Relaxed surfaces of HoCo4Ni (P-6m2)

Miller indices refer to the conventional cell with roughly a = 4.9 Å, c = 3.9 Å. A slab's termination, or an adsorbate's site, needn't be the most stable one. Unless it was free, the lattice is the bulk crystal's, which may come from another functional.

A (10-10) slab (12 Co, 3 Ho and 3 Ni atoms, net moment 20.9 μB), relaxed in r2SCAN with the first 9 atoms held:
18
Lattice="3.9264 0 0 0 4.885 0 0 0 26.6254" pbc="T T F"
Ho 0 0 6.516
Co 1.963 2.442 6.581
Co 0 2.442 7.744
Co 1.963 1.204 8.551
Co 1.963 3.681 8.551
Ni 0 0 9.246
Co 1.963 0 10.651
Ho 0 2.442 10.655
Co 0 0 12.065
Co 1.963 1.226 12.782
Co 1.963 3.659 12.782
Ni 0 2.442 13.435
Ho 0 0 14.873
Co 1.963 2.442 14.901
Co 0 2.442 16.575
Co 1.963 1.228 16.993
Co 1.963 3.657 16.993
Ni 0 0 17.475

A (10-10) slab with H added as an adsorbate (24 Co, 1 H, 6 Ho and 6 Ni atoms, net moment 42 μB), relaxed in r2SCAN with the first 20 atoms held:
37
Lattice="3.9264 4.885 0 -3.9264 4.885 0 0 0 26.6254" pbc="T T F"
Ni 0 0 6.659
Ni 0 4.885 6.659
Co -1.963 3.655 7.129
Co 1.963 3.655 7.129
Co -1.963 6.115 7.129
Co 1.963 6.115 7.129
Co 0 2.442 7.569
Co 0 7.327 7.569
Co -1.963 2.442 9.225
Co 1.963 2.442 9.225
Ho 0 0 9.257
Ho 0 4.885 9.257
Ni 0 2.442 10.651
Ni 0 7.327 10.651
Co -1.963 3.66 11.354
Co 1.963 3.66 11.354
Co -1.963 6.11 11.354
Co 1.963 6.11 11.354
Co 0 0 12.061
Co 0 4.885 12.061
Ho 0.005 2.445 13.468
Co -1.963 4.875 13.463
Co 1.963 4.91 13.451
Ho -0.005 7.33 13.468
Ni -0.003 0.011 14.89
Ni 0.003 4.896 14.89
Co 1.963 3.647 15.545
Co -1.963 3.714 15.577
Co -1.963 6.119 15.604
Co 1.963 6.072 15.574
Co 0.006 2.358 16.308
Co -0.006 7.243 16.308
Co -1.963 2.514 17.511
Co 1.963 2.751 17.673
Ho 0.054 4.882 17.661
Ho 3.872 4.882 17.661
H 1.963 4.008 18.759

A (10-10) slab with N added as an adsorbate (24 Co, 6 Ho, 1 N and 6 Ni atoms, net moment 43.1 μB), relaxed in r2SCAN with the first 20 atoms held:
37
Lattice="3.9264 4.885 0 -3.9264 4.885 0 0 0 26.6254" pbc="T T F"
Ni 0 0 6.659
Ni 0 4.885 6.659
Co -1.963 3.655 7.129
Co 1.963 3.655 7.129
Co -1.963 6.115 7.129
Co 1.963 6.115 7.129
Co 0 2.442 7.569
Co 0 7.327 7.569
Co -1.963 2.442 9.225
Co 1.963 2.442 9.225
Ho 0 0 9.257
Ho 0 4.885 9.257
Ni 0 2.442 10.651
Ni 0 7.327 10.651
Co -1.963 3.66 11.354
Co 1.963 3.66 11.354
Co -1.963 6.11 11.354
Co 1.963 6.11 11.354
Co 0 0 12.061
Co 0 4.885 12.061
Ho 0 2.443 13.403
Co -1.963 4.885 13.461
Co 1.963 4.885 13.461
Ho 0 7.327 13.521
Ni 0 0.098 14.918
Ni 0 4.788 14.919
Co -2.024 3.685 15.59
Co 2.024 3.685 15.59
Co -1.902 6.084 15.591
Co 1.902 6.084 15.591
Co 0 2.443 16.133
Co 0 7.327 16.548
Co -1.869 2.441 17.634
Co 1.869 2.441 17.634
Ho 0 0.078 17.728
Ho 0 4.805 17.728
N 0 2.441 18.108

A (10-10) slab with O added as an adsorbate (24 Co, 6 Ho, 6 Ni and 1 O atoms, net moment 43 μB), relaxed in r2SCAN with the first 20 atoms held:
37
Lattice="3.9264 4.885 0 -3.9264 4.885 0 0 0 26.6254" pbc="T T F"
Ni 0 0 6.659
Ni 0 4.885 6.659
Co -1.963 3.655 7.129
Co 1.963 3.655 7.129
Co -1.963 6.115 7.129
Co 1.963 6.115 7.129
Co 0 2.442 7.569
Co 0 7.327 7.569
Co -1.963 2.442 9.225
Co 1.963 2.442 9.225
Ho 0 0 9.257
Ho 0 4.885 9.257
Ni 0 2.442 10.651
Ni 0 7.327 10.651
Co -1.963 3.66 11.354
Co 1.963 3.66 11.354
Co -1.963 6.11 11.354
Co 1.963 6.11 11.354
Co 0 0 12.061
Co 0 4.885 12.061
Co 1.963 4.896 13.442
Ho -0.005 2.449 13.467
Co -1.963 4.905 13.477
Ho 0.005 7.334 13.467
Ni 0.006 0.022 14.911
Ni -0.006 4.907 14.911
Co 1.963 3.657 15.51
Co -1.963 3.744 15.57
Co 1.963 6.066 15.57
Co -1.963 6.176 15.673
Co -0.085 2.397 16.268
Co 0.084 7.282 16.268
Co -1.964 2.634 17.586
Co 1.963 2.556 17.634
Ho 0.148 4.879 17.762
Ho 3.778 4.879 17.762
O 1.963 4.176 18.642

A (10-10) slab with O2H added as an adsorbate (24 Co, 1 H, 6 Ho, 6 Ni and 2 O atoms, net moment 42.2 μB), relaxed in r2SCAN with the first 18 atoms held:
39
Lattice="3.9264 4.885 0 -3.9264 4.885 0 0 0 26.6254" pbc="T T F"
Ho 0 0 6.516
Ho 0 4.885 6.516
Co -1.963 2.442 6.581
Co 1.963 2.442 6.581
Co 0 2.442 7.744
Co 0 7.327 7.744
Co -1.963 3.681 8.551
Co 1.963 3.681 8.551
Co -1.963 6.089 8.551
Co 1.963 6.089 8.551
Ni 0 0 9.246
Ni 0 4.885 9.246
Ho 0 2.442 10.655
Co -1.963 4.885 10.651
Co 1.963 4.885 10.651
Ho 0 7.327 10.655
Co 0 0 12.065
Co 0 4.885 12.065
Co 1.971 3.647 12.802
Co -1.972 3.67 12.78
Co -1.941 6.115 12.781
Co 1.949 6.098 12.775
Ni 0.005 2.398 13.429
Ni 0.001 7.372 13.542
Ho 0.004 4.851 14.83
Co -1.928 2.477 14.881
Co 1.933 2.487 14.94
Ho -0.019 0.061 15
Co 0.028 7.232 16.239
Co 0.08 2.606 16.637
Co 2.021 6.245 16.922
Co -2.022 3.735 16.993
Co -1.92 6.183 16.967
Co 2.124 3.712 17.254
Ni 0.054 4.966 17.381
Ni 0.085 0.322 17.782
O 2.929 4.183 18.92
H -0.128 7.36 19.072
O -0.146 8.133 19.669

A (10-10) slab (24 Co, 6 Ho and 6 Ni atoms, net moment 41.7 μB), relaxed in r2SCAN with the first 18 atoms held:
36
Lattice="3.9264 4.885 0 -3.9264 4.885 0 0 0 26.6254" pbc="T T F"
Ho 0 0 6.516
Ho 0 4.885 6.516
Co -1.963 2.442 6.581
Co 1.963 2.442 6.581
Co 0 2.442 7.744
Co 0 7.327 7.744
Co -1.963 3.681 8.551
Co 1.963 3.681 8.551
Co -1.963 6.089 8.551
Co 1.963 6.089 8.551
Ni 0 0 9.246
Ni 0 4.885 9.246
Ho 0 2.442 10.655
Co -1.963 4.885 10.651
Co 1.963 4.885 10.651
Ho 0 7.327 10.655
Co 0 0 12.065
Co 0 4.885 12.065
Co -1.964 3.66 12.78
Co 1.964 3.66 12.782
Co -1.962 6.111 12.781
Co 1.962 6.112 12.78
Ni 0 2.447 13.424
Ni 0 7.334 13.43
Ho -0.001 0.003 14.88
Co -1.96 2.439 14.903
Co 1.961 2.439 14.903
Ho 0 4.883 14.878
Co 0.002 2.445 16.613
Co 0.001 7.331 16.595
Co -1.961 6.102 16.943
Co 1.964 6.1 16.941
Co -1.963 3.654 16.996
Co 1.966 3.657 16.999
Ni -3.923 4.886 17.481
Ni 0 4.887 17.481

A (10-10) slab with S added as an adsorbate (24 Co, 6 Ho, 6 Ni and 1 S atoms, net moment 42.1 μB), relaxed in r2SCAN with the first 20 atoms held:
37
Lattice="3.9264 4.885 0 -3.9264 4.885 0 0 0 26.6254" pbc="T T F"
Ni 0 0 6.659
Ni 0 4.885 6.659
Co -1.963 3.655 7.129
Co 1.963 3.655 7.129
Co -1.963 6.115 7.129
Co 1.963 6.115 7.129
Co 0 2.442 7.569
Co 0 7.327 7.569
Co -1.963 2.442 9.225
Co 1.963 2.442 9.225
Ho 0 0 9.257
Ho 0 4.885 9.257
Ni 0 2.442 10.651
Ni 0 7.327 10.651
Co -1.963 3.66 11.354
Co 1.963 3.66 11.354
Co -1.963 6.11 11.354
Co 1.963 6.11 11.354
Co 0 0 12.061
Co 0 4.885 12.061
Ho 0 2.445 13.401
Co -1.961 4.886 13.46
Co 1.961 4.886 13.46
Ho 0 7.327 13.543
Ni 0 0.08 14.863
Ni 0 4.811 14.881
Co -1.998 3.682 15.599
Co 1.998 3.682 15.599
Co -1.932 6.091 15.6
Co 1.932 6.091 15.6
Co 0 2.446 16.01
Co 0 7.321 16.523
Ho 0 0.036 17.641
Co -1.873 2.445 17.589
Co 1.873 2.445 17.589
Ho 0 4.85 17.65
S 0 2.44 18.983

A (10-10) slab with S added as an adsorbate (24 Co, 6 Ho, 6 Ni and 1 S atoms, net moment 42.5 μB), relaxed in r2SCAN with the first 20 atoms held:
37
Lattice="3.9264 4.885 0 -3.9264 4.885 0 0 0 26.6254" pbc="T T F"
Ni 0 0 6.659
Ni 0 4.885 6.659
Co -1.963 3.655 7.129
Co 1.963 3.655 7.129
Co -1.963 6.115 7.129
Co 1.963 6.115 7.129
Co 0 2.442 7.569
Co 0 7.327 7.569
Co -1.963 2.442 9.225
Co 1.963 2.442 9.225
Ho 0 0 9.257
Ho 0 4.885 9.257
Ni 0 2.442 10.651
Ni 0 7.327 10.651
Co -1.963 3.66 11.354
Co 1.963 3.66 11.354
Co -1.963 6.11 11.354
Co 1.963 6.11 11.354
Co 0 0 12.061
Co 0 4.885 12.061
Ho -0.001 2.45 13.464
Co -1.963 4.903 13.477
Co 1.963 4.898 13.452
Ho 0.001 7.335 13.464
Ni 0.002 0.011 14.897
Ni -0.002 4.896 14.897
Co 1.963 3.646 15.578
Co -1.963 3.738 15.572
Co 1.963 6.032 15.578
Co -1.963 6.168 15.658
Co -0.073 2.393 16.225
Co 0.073 7.278 16.225
Co -1.963 2.569 17.537
Co 1.963 2.573 17.702
Ho 0.019 4.887 17.727
Ho 3.908 4.887 17.727
S 1.963 4.082 19.336

A (10-10) slab with F added as an adsorbate (24 Co, 1 F, 6 Ho and 6 Ni atoms, net moment 42.4 μB), relaxed in r2SCAN with the first 20 atoms held:
37
Lattice="3.9264 4.885 0 -3.9264 4.885 0 0 0 26.6254" pbc="T T F"
Ni 0 0 6.659
Ni 0 4.885 6.659
Co -1.963 3.655 7.129
Co 1.963 3.655 7.129
Co -1.963 6.115 7.129
Co 1.963 6.115 7.129
Co 0 2.442 7.569
Co 0 7.327 7.569
Co -1.963 2.442 9.225
Co 1.963 2.442 9.225
Ho 0 0 9.257
Ho 0 4.885 9.257
Ni 0 2.442 10.651
Ni 0 7.327 10.651
Co -1.963 3.66 11.354
Co 1.963 3.66 11.354
Co -1.963 6.11 11.354
Co 1.963 6.11 11.354
Co 0 0 12.061
Co 0 4.885 12.061
Ho -0.001 2.442 13.469
Co -1.964 4.886 13.459
Co 1.963 4.885 13.458
Ho 0 7.327 13.469
Ni -3.922 4.884 14.905
Ni -0.004 4.885 14.904
Co -1.962 3.686 15.586
Co 1.963 3.679 15.553
Co -1.963 6.083 15.587
Co 1.963 6.091 15.553
Co 0 2.441 16.305
Co 0.001 7.328 16.305
Co 1.966 2.682 17.578
Co 1.966 7.083 17.581
Ho -3.781 4.883 17.717
Ho -0.142 4.883 17.716
F -1.962 4.882 18.961

A (10-10) slab (12 Co, 3 Ho and 3 Ni atoms, net moment 21.1 μB), relaxed in r2SCAN with the first 6 atoms held:
18
Lattice="3.9264 0 0 0 4.885 0 0 0 26.6214" pbc="T T F"
Co 0 0 11.901
Co 1.963 1.225 12.608
Co 1.963 3.66 12.608
Ni 0 2.442 13.311
Ho 0 0 14.721
Co 1.963 2.442 14.717
Co 0 2.442 7.783
Co 1.963 1.215 8.399
Co 1.963 3.67 8.399
Ni 0 0 8.862
Co 1.963 0 10.503
Ho 0 2.442 10.471
Co 0 2.442 16.197
Co 1.963 1.226 16.835
Co 1.963 3.659 16.835
Ni 0 0 17.518
Co 1.963 0 18.821
Ho 0 2.442 18.875

A (11-21) slab (40 Co, 10 Ho and 10 Ni atoms, net moment 69.3 μB), relaxed in r2SCAN:
60
Lattice="8.461 0 0 0 9.2482 0 0 0 25.7098" pbc="T T F"
Co 0.023 8.999 7.9
Co 2.078 0.335 8.738
Ho 8.452 2.606 8.71
Ho 4.246 7.204 8.702
Co 6.425 0.365 8.774
Ni 2.934 2.676 8.818
Co 5.443 2.688 8.762
Co 2.261 4.93 8.823
Co 6.323 4.934 8.815
Co 1.3 7.207 8.778
Ni 7.079 7.265 8.791
Co 4.217 0.907 9.71
Co 8.434 5.538 9.738
Co 6.314 1.607 10.737
Co 1.343 3.841 10.697
Co 2.122 6.195 10.748
Co 5.59 8.448 10.679
Ni 2.854 8.489 10.745
Co 2.117 1.581 10.781
Ni 7.064 3.879 10.813
Co 6.301 6.182 10.779
Ho 0.004 8.55 10.777
Ho 4.231 3.89 10.875
Co 0.003 2.212 11.798
Co 4.23 6.833 11.841
Co 1.526 0.522 12.845
Ho 4.264 0.526 12.847
Ni 7.027 0.533 12.822
Co 2.124 2.85 12.843
Co 2.127 7.471 12.842
Co 6.355 2.847 12.867
Ho 0.034 5.171 12.863
Ni 2.796 5.164 12.888
Co 5.757 5.175 12.865
Co 6.358 7.474 12.868
Co 4.234 3.485 13.911
Co 0 8.112 13.869
Ho 0.001 1.807 14.835
Ni 2.834 1.818 14.897
Co 6.348 4.116 14.928
Ho 4.234 6.395 14.933
Co 2.07 8.763 14.931
Co 5.574 1.856 15.013
Co 2.084 4.09 14.973
Co 1.359 6.497 15.031
Ni 7.084 6.456 14.965
Co 6.352 8.75 14.962
Co 4.204 0.16 15.972
Co 8.448 4.791 16
Co 2.092 0.763 16.895
Co 6.491 0.767 16.887
Co 1.213 3.009 16.948
Ni 7.165 3.021 16.892
Co 2.194 5.332 16.936
Ni 2.848 7.68 16.918
Co 5.53 7.738 16.932
Ho 4.222 3.091 16.999
Co 6.308 5.362 16.972
Ho 0.015 7.741 17.008
Co 4.254 5.946 17.81

A (11-20) slab (20 Co, 5 Ho and 5 Ni atoms, net moment 35.1 μB), relaxed in r2SCAN:
30
Lattice="3.9264 0 0 0 8.461 0 0 0 27.5594" pbc="T T F"
Co 1.963 6.287 7.827
Ho 0 0.023 8.898
Co 1.963 4.142 8.939
Co 0 5.545 8.915
Ni 0 2.919 9.053
Co 1.963 2.049 10.014
Co 1.963 6.41 10.092
Co 1.963 0.038 11.327
Co 0 1.445 11.313
Ni 0 7.079 11.292
Ho 0 4.249 11.37
Co 1.963 2.108 12.55
Co 1.963 6.361 12.556
Ho 0 0.006 13.78
Ni 0 2.793 13.78
Co 1.963 4.207 13.78
Co 0 5.682 13.78
Co 1.963 2.108 15.01
Co 1.963 6.361 15.003
Co 1.963 0.038 16.232
Co 0 1.445 16.247
Ho 0 4.249 16.189
Ni 0 7.079 16.267
Co 1.963 2.049 17.545
Co 1.963 6.41 17.468
Ni 0 2.919 18.506
Co 1.963 4.142 18.62
Co 0 5.545 18.645
Ho 0 0.023 18.662
Co 1.963 6.287 19.732

A (10-11) slab (16 Co, 4 Ho and 4 Ni atoms, net moment 27.9 μB), relaxed in r2SCAN with the first 8 atoms held:
24
Lattice="4.885 0 0 2.4425 5.7718 0 0 0 25.8937" pbc="T T F"
Co 2.442 4.009 11.025
Ni 4.885 0.604 11.507
Co 1.218 2.455 12.468
Co 3.667 2.455 12.468
Ho 4.885 5.342 12.466
Co 2.442 4.308 13.426
Co 4.885 0.909 13.903
Ni 4.885 3.275 14.385
Co 4.885 4.741 7.794
Co 2.442 1.486 8.391
Ni 2.442 3.818 8.441
Ho 4.885 2.721 9.643
Co 3.635 5.553 9.553
Co 6.135 5.553 9.553
Co 2.442 1.606 10.647
Co 3.68 5.135 15.328
Co 6.09 5.135 15.328
Ho 2.442 2.298 15.361
Co 4.885 1.117 16.337
Co 4.885 3.653 16.841
Ni 2.442 0.285 17.227
Co 1.255 2.162 18.02
Co 3.63 2.162 18.02
Ho 2.442 4.874 18.095

A (20-21) slab (24 Co, 6 Ho and 6 Ni atoms, net moment 42 μB), relaxed in r2SCAN with the first 14 atoms held:
36
Lattice="4.885 0 0 2.4425 8.9198 0 0 0 25.8926" pbc="T T F"
Ho 2.442 1.45 10.774
Ni 4.885 5.576 11.394
Co 4.885 3.18 11.701
Co 3.667 7.638 11.707
Co 6.103 7.638 11.707
Co 4.885 0.781 12.015
Ho 2.442 4.907 12.636
Ni 2.442 0.113 13.257
Co 1.225 2.174 13.569
Co 3.66 2.174 13.569
Co 4.885 6.637 13.563
Co 4.885 4.238 13.877
Ho 2.442 8.364 14.498
Ni 2.442 3.569 15.119
Ni 2.444 7.484 7.879
Co 1.3 0.6 8.119
Co 3.586 0.598 8.119
Co 2.439 5.159 8.085
Co 2.449 2.707 8.392
Ho 4.887 6.914 8.9
Ni 4.884 2.21 9.304
Co 1.19 4.177 9.825
Co 3.697 4.177 9.827
Co 2.442 8.688 9.879
Co 2.448 6.27 10.128
Co 3.655 5.642 15.408
Co 6.113 5.639 15.408
Co 2.442 1.181 15.474
Co 4.89 7.621 15.884
Ho 4.885 2.896 16.354
Ni 2.435 7.107 16.966
Co 1.197 0.217 17.217
Co 3.687 0.22 17.218
Co 2.441 4.686 17.204
Co 2.442 2.372 17.497
Ho 4.881 6.178 18.053

A (30-31) slab (32 Co, 8 Ho and 8 Ni atoms, net moment 56.5 μB), relaxed in r2SCAN with the first 18 atoms held:
48
Lattice="4.885 0 0 2.4425 12.5159 0 0 0 25.2995" pbc="T T F"
Ni 2.442 1.312 10.992
Co 1.225 3.397 10.994
Co 3.66 3.397 10.994
Co 4.885 5.484 10.992
Ho 2.442 9.656 10.992
Co 4.885 11.505 11.652
Ho 4.885 0.835 12.319
Ni 2.442 5.007 12.319
Co 3.66 7.093 12.321
Co 6.11 7.093 12.321
Co 4.885 9.179 12.319
Co 2.442 2.684 12.979
Co 2.442 0.359 13.646
Ho 4.885 4.531 13.646
Ni 2.442 8.703 13.646
Co 3.66 10.788 13.648
Co 6.11 10.788 13.648
Co 2.442 6.38 14.306
Co 4.885 0.514 7.857
Ho 2.442 2.293 8.426
Co 2.442 10.563 8.433
Co 3.589 8.42 8.482
Co 6.181 8.42 8.482
Ni 4.885 6.338 8.568
Co 4.885 4.046 9.059
Ni 4.885 10.182 9.436
Co 3.706 12.212 9.632
Co 6.063 12.212 9.632
Co 4.885 1.81 9.713
Ho 2.442 5.982 9.65
Co 4.885 7.854 10.351
Co 2.442 4.087 14.914
Ni 2.442 12.396 14.932
Co 1.227 1.969 14.958
Co 3.658 1.969 14.958
Ho 4.885 8.221 14.988
Co 2.442 10.074 15.662
Ni 4.885 3.582 16.292
Ho 4.885 11.928 16.281
Co 1.234 5.572 16.369
Co 3.651 5.572 16.369
Co 2.442 7.598 16.538
Co 4.885 1.28 16.866
Ni 4.885 7.31 17.425
Ho 2.442 2.972 17.476
Co 3.693 9.394 17.485
Co 6.077 9.394 17.485
Co 2.442 11.561 17.472

A (21-30) slab (28 Co, 7 Ho and 7 Ni atoms, net moment 49.1 μB), relaxed in r2SCAN with the first 18 atoms held:
42
Lattice="3.9264 0 0 0 12.9245 0 0 0 27.3392" pbc="T T F"
Co 1.963 3.695 11.674
Ho 0 10.155 11.671
Co 0 7.385 12.204
Co 1.963 5.997 12.472
Co 1.963 12.464 12.467
Ni 0 4.616 12.737
Ho 0 1.846 13.27
Co 1.963 8.311 13.273
Co 0 12.001 13.803
Co 1.963 4.156 14.066
Co 1.963 10.613 14.071
Ni 0 9.232 14.336
Co 1.963 0.003 14.872
Ho 0 6.462 14.869
Co 0 3.693 15.402
Co 1.963 2.304 15.669
Co 1.963 8.771 15.665
Ni 0 0.923 15.935
Co 1.963 11.421 7.86
Ho 0 0.794 8.625
Co 0 10.858 8.987
Co 1.963 9.527 9.326
Co 1.963 3.137 9.415
Ni 0 8.36 9.709
Co 1.963 11.996 10.042
Ho 0 5.532 10.06
Co 0 2.798 10.53
Co 1.963 7.709 10.823
Co 1.963 1.336 10.875
Ni 0 12.887 11.162
Ho 0 11.017 16.411
Co 1.963 4.535 16.566
Co 1.963 6.824 17.248
Co 1.963 0.487 17.272
Co 0 8.121 17.307
Ni 0 5.56 17.362
Co 1.963 9.185 17.927
Ho 0 2.712 18.049
Co 0 12.738 18.592
Co 1.963 11.387 18.832
Ni 0 10.136 18.881
Co 1.963 0.788 19.512
